Relaxed structures: Os in Ni

A learned potential found and relaxed each structure, and DFT relaxed its atoms further wherever its forces called for that.

Bulk Ni with one Os atom (Ni107Os), relaxed in r2SCAN:
108
Lattice="10.4352 0 0 0 10.4352 0 0 0 10.4352" pbc="T T T"
Os 0.001 0.003 0.006
Ni 3.497 0.003 0.006
Ni 6.94 0.003 0.006
Ni 5.219 1.745 0.006
Ni 1.759 1.761 0.006
Ni 8.678 1.761 0.006
Ni 0.001 3.499 0.006
Ni 3.493 3.494 0.006
Ni 6.945 3.494 0.006
Ni 1.744 5.22 0.006
Ni 5.219 5.22 0.006
Ni 8.694 5.22 0.006
Ni 0.001 6.941 0.006
Ni 3.493 6.946 0.006
Ni 6.945 6.946 0.006
Ni 1.759 8.679 0.006
Ni 5.219 8.695 0.006
Ni 8.678 8.679 0.006
Ni 5.219 0.003 1.748
Ni 3.484 1.745 1.748
Ni 6.954 1.745 1.748
Ni 1.743 3.485 1.748
Ni 5.219 3.482 1.748
Ni 8.694 3.485 1.748
Ni 0.001 5.22 1.748
Ni 3.481 5.22 1.748
Ni 6.957 5.22 1.748
Ni 1.743 6.955 1.748
Ni 5.219 6.958 1.748
Ni 8.694 6.955 1.748
Ni 3.484 8.695 1.748
Ni 6.954 8.695 1.748
Ni 1.759 0.003 1.764
Ni 8.678 0.003 1.764
Ni 0.001 1.761 1.764
Ni 0.001 8.679 1.764
Ni 0.001 0.003 3.502
Ni 3.493 0.003 3.498
Ni 6.945 0.003 3.498
Ni 1.743 1.745 3.488
Ni 5.219 1.744 3.485
Ni 8.694 1.745 3.488
Ni 0.001 3.494 3.498
Ni 3.482 3.483 3.487
Ni 6.955 3.483 3.487
Ni 1.743 5.22 3.485
Ni 5.219 5.22 3.486
Ni 8.694 5.22 3.485
Ni 0.001 6.946 3.498
Ni 3.482 6.957 3.487
Ni 6.955 6.957 3.487
Ni 1.743 8.695 3.488
Ni 5.219 8.696 3.485
Ni 8.694 8.695 3.488
Ni 1.744 0.003 5.223
Ni 5.219 0.003 5.223
Ni 8.694 0.003 5.223
Ni 0.001 1.745 5.223
Ni 3.481 1.744 5.223
Ni 6.957 1.744 5.223
Ni 1.743 3.482 5.223
Ni 5.219 3.482 5.223
Ni 8.694 3.482 5.223
Ni 0.001 5.22 5.223
Ni 3.481 5.22 5.223
Ni 6.957 5.22 5.223
Ni 1.743 6.958 5.223
Ni 5.219 6.958 5.223
Ni 8.694 6.958 5.223
Ni 0.001 8.695 5.223
Ni 3.481 8.696 5.223
Ni 6.957 8.696 5.223
Ni 0.001 0.003 6.945
Ni 3.493 0.003 6.949
Ni 6.945 0.003 6.949
Ni 0.001 3.494 6.949
Ni 0.001 6.946 6.949
Ni 1.743 1.745 6.958
Ni 5.219 1.744 6.961
Ni 8.694 1.745 6.958
Ni 3.482 3.483 6.96
Ni 6.955 3.483 6.96
Ni 1.743 5.22 6.961
Ni 5.219 5.22 6.961
Ni 8.694 5.22 6.961
Ni 3.482 6.957 6.96
Ni 6.955 6.957 6.96
Ni 1.743 8.695 6.958
Ni 5.219 8.696 6.961
Ni 8.694 8.695 6.958
Ni 1.759 0.003 8.683
Ni 5.219 0.003 8.698
Ni 8.678 0.003 8.683
Ni 3.484 1.745 8.699
Ni 6.954 1.745 8.699
Ni 0.001 1.761 8.683
Ni 1.743 3.485 8.699
Ni 5.219 3.482 8.699
Ni 8.694 3.485 8.699
Ni 0.001 5.22 8.698
Ni 3.481 5.22 8.699
Ni 6.957 5.22 8.699
Ni 1.743 6.955 8.699
Ni 5.219 6.958 8.699
Ni 8.694 6.955 8.699
Ni 0.001 8.679 8.683
Ni 3.484 8.695 8.699
Ni 6.954 8.695 8.699

A periodic bicrystal of Ni with high-angle grain boundaries, with one Os atom (Ni87Os), relaxed in r2SCAN:
88
Lattice="6.9568 0 0 0 7.7779 0 -0.029 1.4908 17.7698" pbc="T T T"
Ni 1.751 2.047 0.848
Ni 5.229 2.047 0.848
Ni 0.012 5.934 0.85
Ni 3.49 5.938 0.851
Ni 0.012 3.605 1.377
Ni 3.491 3.605 1.377
Ni 1.751 7.497 1.381
Ni 5.231 7.497 1.381
Ni 0.008 1.226 2.475
Ni 3.486 1.227 2.478
Ni 1.747 5.111 2.476
Ni 5.224 5.111 2.476
Ni 0.002 3.576 3.555
Ni 3.481 3.576 3.555
Ni 1.742 7.465 3.557
Ni 5.22 7.465 3.557
Ni 1.741 2.014 4.123
Ni 5.222 2.014 4.123
Ni 0.003 5.902 4.122
Ni 3.481 5.902 4.123
Ni 0.002 0.474 4.955
Ni 3.48 0.475 4.954
Ni 1.741 4.364 4.953
Ni 5.22 4.364 4.953
Ni 0.001 2.775 5.77
Ni 3.479 2.776 5.766
Ni 1.74 6.662 5.77
Ni 5.219 6.662 5.77
Ni 1.739 1.23 6.51
Ni 5.218 1.23 6.51
Ni 0 5.118 6.512
Ni 3.479 5.119 6.512
Ni 1.739 3.565 7.283
Ni 5.217 3.565 7.283
Ni -0.001 7.453 7.281
Ni 3.478 7.455 7.28
Ni -0.001 2.004 8.082
Ni 3.477 2.005 8.073
Ni 1.741 5.888 8.082
Ni 5.213 5.888 8.082
Ni 1.738 8.228 8.846
Ni 5.215 8.228 8.847
Ni -0.002 4.337 8.855
Ni 3.476 4.334 8.858
Ni 1.741 2.794 9.599
Ni 5.211 2.794 9.599
Ni -0.003 6.673 9.582
Ni 3.476 6.676 9.589
Ni -0.004 1.206 10.399
Ni 3.475 1.204 10.414
Ni 1.741 5.096 10.417
Ni 5.208 5.096 10.417
Ni -0.005 3.572 11.232
Ni 1.718 7.442 11.222
Ni 5.23 7.442 11.223
Ni 3.474 3.549 11.257
Ni 1.712 2.001 11.815
Ni 5.236 2.001 11.815
Ni -0.004 5.88 11.82
Ni 3.474 5.897 11.818
Ni 1.723 4.347 12.908
Ni 5.217 4.347 12.908
Ni -0.008 8.23 12.908
Os 3.47 8.257 12.911
Ni 1.704 1.986 14.021
Ni 5.228 1.986 14.021
Ni -0.013 5.864 14.011
Ni 3.465 5.886 14.013
Ni 3.466 3.531 14.54
Ni -0.012 3.554 14.563
Ni 1.707 7.423 14.578
Ni 5.225 7.423 14.578
Ni 1.731 5.079 15.406
Ni 5.198 5.079 15.406
Ni -0.013 8.967 15.428
Ni 3.465 8.964 15.412
Ni 1.728 2.774 16.239
Ni 5.2 2.774 16.239
Ni 3.464 6.655 16.248
Ni -0.014 6.654 16.255
Ni -0.015 4.305 16.927
Ni 3.464 4.302 16.924
Ni 1.726 8.195 16.938
Ni 5.202 8.195 16.938
Ni -0.016 2.003 17.761
Ni 3.463 2.005 17.768
Ni 1.726 5.886 17.758
Ni 5.199 5.886 17.758

A periodic bicrystal of Ni with high-angle grain boundaries, with one Os atom (Ni87Os), relaxed in r2SCAN:
88
Lattice="6.9568 0 0 0 7.7779 0 -0.029 1.4908 17.7698" pbc="T T T"
Ni 0.011 5.926 0.846
Ni 3.49 5.927 0.846
Ni 1.751 2.032 0.876
Ni 5.229 2.03 0.876
Ni 0.007 3.599 1.386
Ni 3.495 3.599 1.386
Ni 1.751 7.479 1.381
Ni 5.23 7.485 1.388
Ni 0.008 1.214 2.486
Ni 3.485 1.214 2.486
Ni 1.746 5.112 2.494
Ni 5.225 5.11 2.484
Ni 0.004 3.575 3.562
Ni 3.479 3.575 3.562
Ni 1.742 7.461 3.56
Ni 5.22 7.462 3.566
Ni 1.742 2.011 4.127
Ni 5.221 2.011 4.127
Ni 0.002 5.9 4.131
Ni 3.482 5.9 4.131
Ni 0.003 0.474 4.96
Ni 3.48 0.474 4.96
Ni 1.741 4.361 4.963
Ni 5.22 4.362 4.96
Ni 0.001 2.774 5.777
Ni 3.48 2.774 5.777
Ni 1.74 6.664 5.774
Ni 5.219 6.663 5.777
Ni 1.74 1.231 6.517
Ni 5.218 1.231 6.517
Ni 0 5.119 6.517
Ni 3.479 5.119 6.517
Ni 1.739 3.566 7.289
Ni 5.217 3.566 7.289
Ni 0 7.457 7.286
Ni 3.479 7.457 7.286
Ni -0.001 2.003 8.089
Ni 3.477 2.003 8.09
Ni 1.738 5.894 8.083
Ni 5.217 5.894 8.085
Ni -0.001 4.339 8.857
Ni 3.477 4.339 8.857
Ni 1.738 8.229 8.858
Ni 5.216 8.229 8.86
Ni 1.737 2.795 9.604
Ni 5.215 2.794 9.602
Ni -0.001 6.688 9.595
Ni 3.475 6.688 9.595
Ni -0.003 1.208 10.419
Ni 3.475 1.208 10.419
Ni 1.736 5.098 10.405
Ni 5.215 5.096 10.405
Ni -0.002 3.556 11.244
Ni 3.472 3.556 11.244
Ni 1.735 7.448 11.249
Ni 5.213 7.447 11.248
Ni 1.735 1.993 11.825
Ni 5.214 2 11.82
Ni -0.006 5.881 11.797
Ni 3.477 5.881 11.797
Ni 5.209 4.35 12.887
Ni 1.731 4.377 12.874
Ni -0.011 8.246 12.902
Ni 3.473 8.245 12.902
Ni 1.726 2.015 14.003
Ni 5.204 1.955 13.998
Ni 3.532 5.906 13.973
Ni 6.877 5.906 13.972
Ni 3.499 3.534 14.523
Ni 6.911 3.533 14.523
Ni 1.727 7.446 14.508
Ni 5.204 7.458 14.581
Os 1.725 5.079 15.356
Ni 5.204 5.077 15.414
Ni -0.005 8.971 15.406
Ni 3.455 8.971 15.406
Ni 1.724 2.76 16.249
Ni 5.203 2.762 16.232
Ni -0.024 6.671 16.239
Ni 3.473 6.671 16.239
Ni 3.482 4.291 16.945
Ni 6.923 4.291 16.945
Ni 1.724 8.184 16.931
Ni 5.202 8.208 16.941
Ni -0.016 1.994 17.763
Ni 3.462 1.994 17.763
Ni 1.723 5.874 17.766
Ni 5.201 5.886 17.761

A periodic bicrystal of Ni with high-angle grain boundaries, with one Os atom (Ni87Os), relaxed in r2SCAN:
88
Lattice="6.9568 0 0 0 7.7779 0 -0.029 1.4908 17.7698" pbc="T T T"
Ni 1.759 2.037 0.823
Ni 5.22 2.037 0.823
Ni 0.011 5.923 0.816
Ni 3.489 5.928 0.891
Ni 0.011 3.582 1.36
Ni 3.49 3.587 1.373
Ni 1.737 7.492 1.367
Ni 5.243 7.492 1.367
Ni 1.693 5.09 2.447
Ni 5.278 5.092 2.447
Ni 3.486 1.186 2.457
Ni 0.007 1.262 2.45
Ni 1.677 7.499 3.548
Ni 5.286 7.499 3.547
Ni 3.481 3.515 3.55
Ni 0.003 3.567 3.555
Os 3.482 5.925 4.017
Ni 1.73 2.013 4.14
Ni 5.233 2.013 4.14
Ni 0.003 5.891 4.146
Ni 3.481 0.49 4.95
Ni 0.002 0.486 4.998
Ni 1.735 4.348 4.965
Ni 5.226 4.347 4.964
Ni 0.001 2.771 5.792
Ni 3.48 2.773 5.79
Ni 1.734 6.674 5.779
Ni 5.225 6.674 5.78
Ni 1.747 1.234 6.532
Ni 5.211 1.234 6.532
Ni 0.001 5.122 6.526
Ni 3.479 5.135 6.488
Ni 1.744 3.574 7.295
Ni 5.213 3.574 7.295
Ni 0 7.464 7.314
Ni 3.478 7.467 7.302
Ni -0.001 2.009 8.098
Ni 3.477 2.011 8.103
Ni 1.743 5.897 8.09
Ni 5.212 5.897 8.09
Ni -0.002 4.343 8.868
Ni 3.477 4.345 8.871
Ni 1.739 8.232 8.874
Ni 5.215 8.232 8.874
Ni 1.738 2.801 9.611
Ni 5.215 2.801 9.611
Ni -0.002 6.685 9.61
Ni 3.476 6.687 9.612
Ni -0.003 1.211 10.428
Ni 3.475 1.21 10.43
Ni 1.737 5.1 10.424
Ni 5.214 5.1 10.424
Ni -0.004 3.562 11.258
Ni 3.474 3.56 11.263
Ni 1.735 7.449 11.261
Ni 5.214 7.449 11.261
Ni 1.734 1.998 11.828
Ni 5.215 1.998 11.828
Ni -0.004 5.887 11.827
Ni 3.475 5.884 11.829
Ni 1.731 4.355 12.908
Ni 5.209 4.355 12.908
Ni -0.009 8.241 12.911
Ni 3.47 8.242 12.91
Ni 1.726 1.978 14.006
Ni 5.204 1.978 14.006
Ni -0.013 5.867 14.007
Ni 3.465 5.872 14.009
Ni -0.013 3.537 14.538
Ni 3.466 3.539 14.538
Ni 1.726 7.427 14.543
Ni 5.205 7.426 14.543
Ni 1.727 5.076 15.398
Ni 5.202 5.076 15.398
Ni -0.014 8.964 15.401
Ni 3.464 8.962 15.397
Ni 1.726 2.769 16.224
Ni 5.201 2.769 16.224
Ni -0.015 6.659 16.225
Ni 3.463 6.661 16.239
Ni -0.016 4.301 16.908
Ni 3.463 4.302 16.916
Ni 1.729 8.19 16.919
Ni 5.197 8.19 16.919
Ni -0.016 1.999 17.739
Ni 3.462 1.988 17.745
Ni 1.724 5.883 17.748
Ni 5.199 5.883 17.747

A periodic bicrystal of Ni with high-angle grain boundaries, with one Os atom (Ni95Os), relaxed in r2SCAN:
96
Lattice="7.3788 0 0 0 7.3788 0 0 0 19.0574" pbc="T T T"
Ni 0.617 0.831 0.328
Ni 3.075 0.831 0.328
Ni 5.535 0.831 0.328
Ni 1.846 2.919 0.879
Ni 4.305 2.92 0.881
Ni 6.766 2.92 0.881
Ni 0.617 4.959 1.473
Ni 3.075 4.959 1.473
Ni 5.535 4.964 1.461
Ni 1.846 6.982 2.081
Ni 4.303 6.984 2.077
Ni 6.768 6.984 2.077
Ni 0.617 1.68 2.584
Ni 3.074 1.68 2.584
Ni 5.535 1.684 2.589
Ni 1.846 3.745 3.191
Ni 4.315 3.756 3.19
Ni 6.755 3.756 3.19
Ni 0.62 5.74 3.865
Ni 3.072 5.74 3.865
Ni 5.535 5.746 3.854
Ni 4.309 0.474 4.344
Ni 6.762 0.474 4.344
Ni 1.846 0.497 4.377
Ni 0.592 2.486 4.81
Ni 3.1 2.486 4.81
Ni 5.535 2.475 4.831
Ni 1.846 6.168 5.915
Ni 4.317 6.166 5.907
Ni 6.753 6.166 5.907
Ni 0.608 4.178 6.4
Ni 3.084 4.178 6.4
Ni 5.535 4.155 6.398
Os 1.846 1.972 6.838
Ni 4.321 2.021 6.882
Ni 6.75 2.021 6.882
Ni 5.535 0.015 7.563
Ni 0.594 7.372 7.575
Ni 3.098 7.372 7.575
Ni 1.846 5.345 8.173
Ni 4.314 5.322 8.17
Ni 6.756 5.322 8.17
Ni 0.62 3.261 8.668
Ni 3.072 3.261 8.668
Ni 5.535 3.254 8.677
Ni 1.846 1.227 9.302
Ni 4.314 1.233 9.29
Ni 6.757 1.233 9.29
Ni 0.615 6.57 9.886
Ni 3.076 6.57 9.886
Ni 5.535 6.572 9.878
Ni 1.846 4.488 10.431
Ni 4.309 4.495 10.437
Ni 6.761 4.495 10.437
Ni 0.617 2.459 11.022
Ni 3.075 2.459 11.022
Ni 5.535 2.461 11.022
Ni 1.846 0.424 11.638
Ni 4.304 0.43 11.623
Ni 6.766 0.43 11.623
Ni 0.617 5.735 12.143
Ni 3.074 5.735 12.143
Ni 5.535 5.741 12.146
Ni 1.846 3.676 12.758
Ni 4.305 3.678 12.754
Ni 6.766 3.678 12.754
Ni 0.616 1.676 13.39
Ni 3.076 1.676 13.39
Ni 5.535 1.678 13.39
Ni 1.846 6.94 13.914
Ni 4.305 6.943 13.904
Ni 6.766 6.943 13.904
Ni 0.615 4.951 14.383
Ni 3.077 4.951 14.383
Ni 5.535 4.951 14.382
Ni 1.846 1.284 15.432
Ni 4.306 1.28 15.431
Ni 6.764 1.28 15.431
Ni 0.615 3.267 15.927
Ni 3.077 3.267 15.927
Ni 5.535 3.267 15.926
Ni 1.846 5.391 16.418
Ni 4.306 5.391 16.417
Ni 6.765 5.391 16.417
Ni 0.617 0.012 17.059
Ni 3.075 0.012 17.059
Ni 5.535 0.011 17.059
Ni 1.846 2.07 17.68
Ni 4.306 2.069 17.681
Ni 6.765 2.069 17.681
Ni 0.616 4.147 18.193
Ni 3.076 4.147 18.193
Ni 5.535 4.146 18.192
Ni 1.846 6.176 18.789
Ni 4.305 6.178 18.789
Ni 6.765 6.178 18.789

A periodic bicrystal of Ni with high-angle grain boundaries, with one Os atom (Ni95Os), relaxed in r2SCAN:
96
Lattice="7.3788 0 0 0 7.3788 0 0 0 19.0574" pbc="T T T"
Ni 0.616 0.817 0.339
Ni 3.076 0.817 0.339
Ni 5.535 0.817 0.339
Ni 1.846 2.903 0.893
Ni 4.305 2.904 0.894
Ni 6.765 2.903 0.893
Ni 0.616 4.938 1.486
Ni 3.076 4.939 1.486
Ni 5.535 4.939 1.486
Ni 1.846 6.968 2.085
Ni 4.305 6.969 2.085
Ni 6.765 6.968 2.085
Ni 0.616 1.664 2.599
Ni 3.076 1.664 2.6
Ni 5.535 1.664 2.6
Ni 1.846 3.724 3.217
Ni 4.305 3.725 3.218
Ni 6.765 3.724 3.217
Ni 0.616 5.724 3.858
Ni 3.076 5.725 3.858
Ni 5.535 5.725 3.858
Ni 1.846 0.465 4.358
Ni 4.305 0.465 4.36
Ni 6.765 0.465 4.358
Ni 0.616 2.453 4.846
Ni 3.075 2.456 4.845
Ni 5.536 2.456 4.845
Ni 1.847 6.146 5.897
Ni 4.305 6.146 5.897
Ni 6.764 6.146 5.897
Ni 0.616 4.154 6.375
Ni 3.076 4.157 6.385
Ni 5.535 4.157 6.385
Ni 1.847 2.04 6.888
Ni 4.305 2.045 6.877
Ni 6.764 2.04 6.888
Ni 0.616 0.037 7.525
Ni 3.077 0.04 7.53
Ni 5.534 0.04 7.53
Ni 1.84 5.353 8.137
Ni 4.305 5.363 8.146
Ni 6.771 5.353 8.137
Ni 0.616 3.293 8.663
Ni 3.075 3.291 8.661
Ni 5.536 3.291 8.661
Ni 4.305 1.264 9.25
Ni 1.835 1.262 9.252
Ni 6.776 1.262 9.252
Ni 0.616 6.607 9.854
Ni 3.068 6.596 9.851
Ni 5.543 6.596 9.851
Ni 1.838 4.531 10.409
Ni 4.305 4.508 10.407
Ni 6.773 4.531 10.409
Ni 0.616 2.483 11.002
Ni 3.061 2.499 11.002
Ni 5.55 2.499 11.002
Ni 1.833 0.452 11.616
Ni 6.778 0.452 11.616
Os 4.305 0.459 11.654
Ni 3.063 5.734 12.135
Ni 5.548 5.734 12.135
Ni 0.616 5.755 12.129
Ni 1.832 3.686 12.74
Ni 4.305 3.704 12.741
Ni 6.779 3.686 12.74
Ni 0.616 1.686 13.399
Ni 3.061 1.728 13.428
Ni 5.55 1.728 13.428
Ni 1.84 6.939 13.914
Ni 6.771 6.939 13.914
Ni 4.305 6.929 13.955
Ni 0.616 4.948 14.378
Ni 3.072 4.936 14.382
Ni 5.539 4.936 14.382
Ni 1.839 1.257 15.45
Ni 6.772 1.257 15.45
Ni 4.305 1.272 15.455
Ni 0.616 3.255 15.922
Ni 3.072 3.252 15.932
Ni 5.539 3.252 15.932
Ni 1.846 5.376 16.423
Ni 4.305 5.371 16.424
Ni 6.765 5.376 16.423
Ni 0.616 7.37 17.079
Ni 3.077 7.372 17.073
Ni 5.534 7.372 17.073
Ni 1.845 2.056 17.69
Ni 4.305 2.059 17.695
Ni 6.766 2.056 17.69
Ni 0.616 4.131 18.2
Ni 3.075 4.132 18.204
Ni 5.536 4.132 18.204
Ni 1.847 6.159 18.804
Ni 4.305 6.159 18.803
Ni 6.764 6.159 18.804

A periodic bicrystal of Ni with high-angle grain boundaries, with one Os atom (Ni95Os), relaxed in r2SCAN:
96
Lattice="7.3788 0 0 0 7.3788 0 0 0 19.0574" pbc="T T T"
Ni 0.616 0.827 0.33
Ni 3.076 0.827 0.33
Ni 5.535 0.826 0.331
Ni 1.846 2.906 0.891
Ni 4.305 2.906 0.892
Ni 6.765 2.906 0.892
Ni 0.616 4.944 1.475
Ni 3.076 4.944 1.475
Ni 5.535 4.943 1.478
Ni 1.846 6.982 2.068
Ni 4.305 6.978 2.077
Ni 6.766 6.978 2.077
Ni 0.614 1.665 2.603
Ni 3.077 1.665 2.603
Ni 5.535 1.666 2.601
Ni 1.846 3.724 3.21
Ni 4.305 3.728 3.215
Ni 6.765 3.728 3.215
Ni 0.627 5.734 3.824
Ni 3.065 5.734 3.824
Ni 5.535 5.734 3.83
Ni 1.846 0.466 4.361
Ni 4.307 0.463 4.371
Ni 6.763 0.463 4.371
Ni 0.619 2.465 4.849
Ni 3.073 2.465 4.849
Ni 5.535 2.456 4.845
Ni 1.846 6.126 5.887
Ni 4.286 6.081 5.866
Ni 6.784 6.081 5.866
Ni 0.635 4.145 6.412
Ni 3.057 4.145 6.412
Ni 5.535 4.129 6.397
Ni 1.846 2.031 6.9
Ni 4.285 2.064 6.897
Ni 6.785 2.064 6.897
Ni 0.626 0.027 7.522
Ni 3.066 0.027 7.522
Os 5.535 0.045 7.477
Ni 4.292 5.332 8.161
Ni 6.778 5.332 8.161
Ni 1.846 5.352 8.16
Ni 0.626 3.268 8.691
Ni 3.066 3.268 8.691
Ni 5.535 3.288 8.691
Ni 1.846 1.237 9.277
Ni 4.291 1.256 9.291
Ni 6.779 1.256 9.291
Ni 5.535 6.596 9.85
Ni 0.626 6.587 9.876
Ni 3.065 6.587 9.876
Ni 1.846 4.51 10.432
Ni 4.304 4.51 10.429
Ni 6.766 4.51 10.429
Ni 0.623 2.48 11.033
Ni 3.068 2.48 11.033
Ni 5.535 2.473 11.025
Ni 1.846 0.445 11.619
Ni 4.307 0.443 11.615
Ni 6.764 0.443 11.615
Ni 5.535 5.749 12.141
Ni 0.614 5.752 12.139
Ni 3.078 5.752 12.139
Ni 1.846 3.696 12.767
Ni 4.307 3.694 12.756
Ni 6.764 3.694 12.756
Ni 0.616 1.69 13.392
Ni 3.076 1.69 13.392
Ni 5.535 1.692 13.393
Ni 1.846 6.956 13.897
Ni 4.307 6.956 13.892
Ni 6.764 6.956 13.892
Ni 0.615 4.969 14.387
Ni 3.077 4.969 14.387
Ni 5.535 4.966 14.388
Ni 1.846 1.277 15.434
Ni 4.306 1.277 15.434
Ni 6.764 1.277 15.434
Ni 0.616 3.266 15.922
Ni 3.076 3.266 15.922
Ni 5.535 3.266 15.924
Ni 1.846 5.382 16.427
Ni 4.306 5.381 16.429
Ni 6.764 5.381 16.429
Ni 0.616 0.006 17.062
Ni 3.076 0.006 17.062
Ni 5.535 0.006 17.064
Ni 1.846 2.066 17.682
Ni 4.305 2.065 17.682
Ni 6.765 2.065 17.682
Ni 0.616 4.137 18.199
Ni 3.076 4.137 18.199
Ni 5.535 4.136 18.201
Ni 1.846 6.169 18.793
Ni 4.306 6.169 18.796
Ni 6.765 6.169 18.796

A periodic bicrystal of Ni with high-angle grain boundaries, with one Os atom (Ni99Os), relaxed in r2SCAN:
100
Lattice="7.3788 -2.4596 0 2.4596 7.3788 0 0 0 17.9104" pbc="T T T"
Ni 2.427 0.005 0.019
Ni 4.905 -0.001 0.019
Ni 7.339 -0.019 0.021
Ni 2.445 2.439 0.019
Ni 4.891 2.451 0.019
Ni 7.346 2.464 0.019
Ni 2.446 4.916 0.02
Ni 4.88 4.898 0.021
Ni 7.365 4.898 0.021
Ni 9.809 4.909 0.021
Ni 8.587 1.218 1.709
Ni 6.127 6.138 1.709
Ni 6.134 -1.253 1.776
Ni 1.19 1.212 1.769
Ni 3.681 1.235 1.772
Ni 6.112 1.24 1.767
Ni 3.675 3.665 1.776
Ni 6.109 3.672 1.771
Ni 8.601 3.694 1.773
Ni 3.653 6.159 1.766
Ni 4.896 -0.06 3.447
Ni 2.494 -0.011 3.434
Ni 7.348 0.056 3.442
Ni 7.414 2.447 3.433
Ni 2.438 4.859 3.445
Ni 4.889 4.976 3.442
Ni 2.376 2.441 3.459
Ni 7.294 4.901 3.458
Ni 7.367 -2.453 3.658
Ni 4.907 2.465 3.66
Ni 3.702 -1.202 5.315
Ni 1.248 3.719 5.311
Ni 7.128 -0.749 5.54
Ni 1.705 0.334 5.524
Ni 5.238 0.814 5.517
Ni 3.272 2.223 5.533
Ni 6.624 2.788 5.521
Ni 4.668 4.17 5.54
Ni 8.188 4.681 5.529
Ni 2.779 5.74 5.511
Ni 5.424 -0.951 7.207
Ni 3.48 0.51 7.184
Ni 6.944 1.033 7.192
Ni 1.5 2.026 7.211
Ni 8.398 2.973 7.2
Ni 2.957 3.978 7.194
Ni 6.42 4.478 7.199
Ni 4.473 5.947 7.204
Ni 0.024 0.032 7.256
Ni 4.952 2.497 7.267
Ni 1.759 0.286 8.947
Ni 5.214 0.769 8.949
Ni 3.725 -1.197 8.95
Ni 7.161 -0.682 8.961
Ni 3.211 2.258 8.954
Ni 6.69 2.754 8.96
Ni 1.259 3.735 8.962
Ni 4.696 4.235 8.96
Ni 8.138 4.708 8.96
Ni 2.737 5.681 8.958
Ni 5.459 -0.955 10.721
Ni 0.039 0.023 10.663
Ni 6.939 1.052 10.728
Ni 1.48 2.034 10.721
Ni 4.965 2.526 10.663
Ni 8.398 2.981 10.726
Ni 2.947 3.979 10.722
Ni 6.435 4.495 10.718
Ni 4.459 5.93 10.723
Os 3.492 0.52 10.765
Ni 7.134 -0.746 12.396
Ni 1.686 0.342 12.446
Ni 3.276 2.291 12.432
Ni 6.635 2.817 12.416
Ni 4.684 4.195 12.39
Ni 8.201 4.689 12.405
Ni 2.772 5.734 12.426
Ni 5.275 0.837 12.459
Ni 3.711 -1.198 12.638
Ni 8.611 1.265 12.623
Ni 4.905 2.471 14.291
Ni 9.811 4.916 14.303
Ni 4.889 -0.062 14.512
Ni 2.481 -0.022 14.529
Ni 7.337 0.051 14.503
Ni 2.358 2.425 14.495
Ni 7.409 2.44 14.51
Ni 2.436 4.847 14.494
Ni 7.299 4.891 14.488
Ni 4.888 4.969 14.506
Ni 6.129 -1.258 16.176
Ni 1.18 1.206 16.184
Ni 3.676 1.232 16.177
Ni 6.11 1.239 16.182
Ni 8.584 1.213 16.238
Ni 3.672 3.661 16.17
Ni 6.108 3.67 16.177
Ni 8.598 3.686 16.179
Ni 6.125 6.131 16.241
Ni 3.649 6.151 16.184

A periodic bicrystal of Ni with high-angle grain boundaries, with one Os atom (Ni99Os), relaxed in r2SCAN:
100
Lattice="7.3788 -2.4596 0 2.4596 7.3788 0 0 0 17.9104" pbc="T T T"
Ni 7.381 -2.443 0.026
Ni 2.447 0.024 0.032
Ni 4.935 0.024 0.026
Ni 7.374 0.002 0.032
Ni 2.469 2.463 0.026
Ni 4.922 2.477 0.034
Ni 7.374 2.49 0.026
Ni 4.909 4.929 0.026
Ni 7.397 4.929 0.032
Ni 2.469 4.952 0.032
Ni 3.692 -1.213 1.715
Ni 8.611 1.247 1.715
Ni 6.166 -1.226 1.781
Ni 1.219 1.232 1.781
Ni 3.709 1.256 1.778
Ni 6.142 1.264 1.778
Ni 3.702 3.689 1.778
Ni 6.135 3.697 1.778
Ni 8.625 3.721 1.781
Ni 3.678 6.179 1.781
Ni 2.522 0.02 3.453
Ni 4.925 -0.042 3.453
Ni 7.379 0.076 3.453
Ni 2.404 2.473 3.453
Ni 7.44 2.48 3.453
Ni 2.465 4.877 3.453
Ni 7.322 4.933 3.453
Ni 4.918 4.995 3.453
Ni 7.381 -2.443 3.671
Ni 4.922 2.477 3.669
Ni 3.692 -1.213 5.321
Ni 8.611 1.247 5.321
Ni 7.096 -0.765 5.535
Ni 1.68 0.302 5.535
Ni 5.205 0.801 5.537
Ni 3.246 2.193 5.537
Ni 6.598 2.76 5.537
Ni 4.638 4.153 5.537
Ni 8.163 4.651 5.535
Ni 2.747 5.718 5.535
Ni 5.394 -0.974 7.21
Ni 3.453 0.49 7.21
Ni 6.908 1.007 7.21
Ni 1.472 2.004 7.21
Ni 8.372 2.949 7.21
Ni 2.935 3.946 7.21
Ni 6.391 4.463 7.21
Ni 4.449 5.927 7.21
Ni 7.381 -2.443 7.27
Ni 4.922 2.477 7.275
Ni 3.692 -1.213 8.963
Ni 7.128 -0.707 8.959
Ni 1.738 0.27 8.959
Ni 5.172 0.738 8.965
Ni 8.611 1.247 8.963
Ni 3.183 2.226 8.965
Ni 6.661 2.727 8.965
Ni 4.672 4.215 8.965
Ni 8.105 4.683 8.959
Ni 2.716 5.66 8.959
Ni 4.922 2.477 10.645
Ni 7.381 -2.443 10.657
Ni 5.398 -0.985 10.712
Ni 3.448 0.488 10.713
Ni 6.911 1.003 10.713
Ni 1.461 2 10.712
Ni 8.383 2.953 10.712
Ni 2.933 3.95 10.713
Ni 6.395 4.465 10.713
Ni 4.446 5.938 10.712
Ni 7.101 -0.763 12.397
Ni 1.682 0.298 12.397
Ni 5.199 0.791 12.379
Ni 3.237 2.199 12.379
Ni 6.607 2.754 12.379
Ni 4.644 4.162 12.379
Ni 8.162 4.655 12.397
Ni 2.743 5.717 12.397
Ni 3.692 -1.213 12.616
Ni 8.611 1.247 12.616
Ni 7.381 -2.443 14.274
Os 4.922 2.477 14.288
Ni 4.92 -0.061 14.495
Ni 2.517 0.041 14.492
Ni 7.358 0.071 14.492
Ni 2.384 2.478 14.495
Ni 7.459 2.475 14.495
Ni 2.486 4.882 14.492
Ni 7.327 4.912 14.492
Ni 4.924 5.014 14.495
Ni 3.692 -1.213 16.24
Ni 6.162 -1.235 16.178
Ni 1.21 1.237 16.178
Ni 3.7 1.25 16.19
Ni 8.611 1.247 16.24
Ni 6.148 1.254 16.19
Ni 3.695 3.699 16.19
Ni 6.144 3.703 16.19
Ni 8.633 3.717 16.178
Ni 3.682 6.188 16.178
